Relaxed structures from a DFT study of Pd on Au's site in Au (Fm-3m)

They can include metastable forms and reference structures, such as a clean host or a free molecule. Learned potentials proposed many of the starting structures, and made any amorphous part.

A periodic cell (Au215Pd), relaxed in r2SCAN:
216
Lattice="0 12.3734 12.3734 12.3734 0 12.3734 12.3734 12.3734 0" pbc="T T T"
Pd 0 0 0
Au 2.045 2.045 0
Au 4.119 4.119 0
Au 6.187 6.187 0
Au 8.254 8.254 0
Au 10.329 10.329 0
Au 2.045 0 2.045
Au 0 2.045 2.045
Au 12.373 10.329 2.045
Au 10.329 12.373 2.045
Au 4.119 2.059 2.059
Au 2.059 4.119 2.059
Au 6.185 4.124 2.062
Au 4.124 6.185 2.062
Au 8.25 6.188 2.062
Au 6.188 8.25 2.062
Au 10.314 8.254 2.059
Au 8.254 10.314 2.059
Au 4.119 0 4.119
Au 2.059 2.059 4.119
Au 6.185 2.062 4.124
Au 0 4.119 4.119
Au 4.123 4.123 4.123
Au 8.249 4.124 4.124
Au 2.062 6.185 4.124
Au 6.187 6.187 4.124
Au 10.312 6.188 4.124
Au 4.124 8.249 4.124
Au 8.251 8.251 4.123
Au 12.373 8.254 4.119
Au 6.188 10.312 4.124
Au 10.314 10.314 4.119
Au 14.433 10.314 4.119
Au 8.254 12.373 4.119
Au 12.373 12.373 4.124
Au 10.314 14.433 4.119
Au 6.187 0 6.187
Au 4.124 2.062 6.185
Au 8.25 2.062 6.188
Au 2.062 4.124 6.185
Au 6.187 4.124 6.187
Au 10.312 4.124 6.188
Au 0 6.187 6.187
Au 4.124 6.187 6.187
Au 8.249 6.187 6.187
Au 12.373 6.187 6.187
Au 2.062 8.25 6.188
Au 6.187 8.249 6.187
Au 10.312 8.25 6.185
Au 14.435 8.25 6.185
Au 4.124 10.312 6.188
Au 8.25 10.312 6.185
Au 12.373 10.311 6.186
Au 16.497 10.312 6.185
Au 6.187 12.373 6.187
Au 10.311 12.373 6.186
Au 14.436 12.373 6.186
Au 8.25 14.435 6.185
Au 12.373 14.436 6.186
Au 10.312 16.497 6.185
Au 6.188 2.062 8.25
Au 4.124 4.124 8.249
Au 2.062 6.188 8.25
Au 6.187 6.187 8.249
Au 10.312 6.185 8.25
Au 14.435 6.185 8.25
Au 8.249 8.249 8.249
Au 12.373 8.249 8.249
Au 16.498 8.249 8.249
Au 6.185 10.312 8.25
Au 10.311 10.311 8.249
Au 14.436 10.311 8.249
Au 18.562 10.312 8.25
Au 8.249 12.373 8.249
Au 12.373 12.373 8.249
Au 16.498 12.373 8.249
Au 6.185 14.435 8.25
Au 10.311 14.436 8.249
Au 14.436 14.436 8.249
Au 8.249 16.498 8.249
Au 12.373 16.498 8.249
Au 10.312 18.562 8.25
Au 8.254 0 8.254
Au 10.314 2.059 8.254
Au 8.251 4.123 8.251
Au 12.373 4.119 8.254
Au 0 8.254 8.254
Au 4.123 8.251 8.251
Au 2.059 10.314 8.254
Au 4.119 12.373 8.254
Au 10.329 0 10.329
Au 12.373 2.045 10.329
Au 8.254 2.059 10.314
Au 6.188 4.124 10.312
Au 10.314 4.119 10.314
Au 14.433 4.119 10.314
Au 4.124 6.188 10.312
Au 8.25 6.185 10.312
Au 12.373 6.186 10.311
Au 16.497 6.185 10.312
Au 6.185 8.25 10.312
Au 10.311 8.249 10.311
Au 14.436 8.249 10.311
Au 18.562 8.25 10.312
Au 2.059 8.254 10.314
Au 0 10.329 10.329
Au 4.119 10.314 10.314
Au 8.249 10.311 10.311
Au 12.373 10.311 10.311
Au 16.498 10.311 10.311
Au 20.627 10.314 10.314
Au 2.045 12.373 10.329
Au 6.186 12.373 10.311
Au 10.311 12.373 10.311
Au 14.436 12.373 10.311
Au 18.561 12.373 10.311
Au 4.119 14.433 10.314
Au 8.249 14.436 10.311
Au 12.373 14.436 10.311
Au 16.498 14.436 10.311
Au 6.185 16.497 10.312
Au 10.311 16.498 10.311
Au 14.436 16.498 10.311
Au 8.25 18.562 10.312
Au 12.373 18.561 10.311
Au 10.314 20.627 10.314
Au 10.329 2.045 12.373
Au 8.254 4.119 12.373
Au 12.373 4.124 12.373
Au 6.187 6.187 12.373
Au 10.311 6.186 12.373
Au 14.436 6.186 12.373
Au 8.249 8.249 12.373
Au 12.373 8.249 12.373
Au 16.498 8.249 12.373
Au 4.119 8.254 12.373
Au 2.045 10.329 12.373
Au 6.186 10.311 12.373
Au 10.311 10.311 12.373
Au 14.436 10.311 12.373
Au 18.561 10.311 12.373
Au 4.124 12.373 12.373
Au 8.249 12.373 12.373
Au 12.373 12.373 12.373
Au 16.498 12.373 12.373
Au 20.622 12.373 12.373
Au 6.186 14.436 12.373
Au 10.311 14.436 12.373
Au 14.436 14.436 12.373
Au 18.561 14.436 12.373
Au 8.249 16.498 12.373
Au 12.373 16.498 12.373
Au 16.498 16.498 12.373
Au 10.311 18.561 12.373
Au 14.436 18.561 12.373
Au 12.373 20.622 12.373
Au 10.314 4.119 14.433
Au 8.25 6.185 14.435
Au 12.373 6.186 14.436
Au 6.185 8.25 14.435
Au 10.311 8.249 14.436
Au 14.436 8.249 14.436
Au 4.119 10.314 14.433
Au 8.249 10.311 14.436
Au 12.373 10.311 14.436
Au 16.498 10.311 14.436
Au 6.186 12.373 14.436
Au 10.311 12.373 14.436
Au 14.436 12.373 14.436
Au 18.561 12.373 14.436
Au 8.249 14.436 14.436
Au 12.373 14.436 14.436
Au 16.498 14.436 14.436
Au 20.627 14.433 14.433
Au 10.311 16.498 14.436
Au 14.436 16.498 14.436
Au 18.562 16.497 14.435
Au 12.373 18.561 14.436
Au 16.497 18.562 14.435
Au 14.433 20.627 14.433
Au 10.312 6.185 16.497
Au 8.249 8.249 16.498
Au 12.373 8.249 16.498
Au 6.185 10.312 16.497
Au 10.311 10.311 16.498
Au 14.436 10.311 16.498
Au 8.249 12.373 16.498
Au 12.373 12.373 16.498
Au 16.498 12.373 16.498
Au 10.311 14.436 16.498
Au 14.436 14.436 16.498
Au 18.562 14.435 16.497
Au 12.373 16.498 16.498
Au 16.498 16.498 16.498
Au 20.624 16.496 16.496
Au 14.435 18.562 16.497
Au 18.56 18.56 16.497
Au 16.496 20.624 16.496
Au 10.312 8.25 18.562
Au 8.25 10.312 18.562
Au 12.373 10.311 18.561
Au 10.311 12.373 18.561
Au 14.436 12.373 18.561
Au 12.373 14.436 18.561
Au 16.497 14.435 18.562
Au 14.435 16.497 18.562
Au 18.56 16.497 18.56
Au 16.497 18.56 18.56
Au 20.623 18.56 18.56
Au 18.56 20.623 18.56
Au 10.314 10.314 20.627
Au 12.373 12.373 20.622
Au 14.433 14.433 20.627
Au 16.496 16.496 20.624
Au 18.56 18.56 20.623
Au 20.624 20.624 20.624
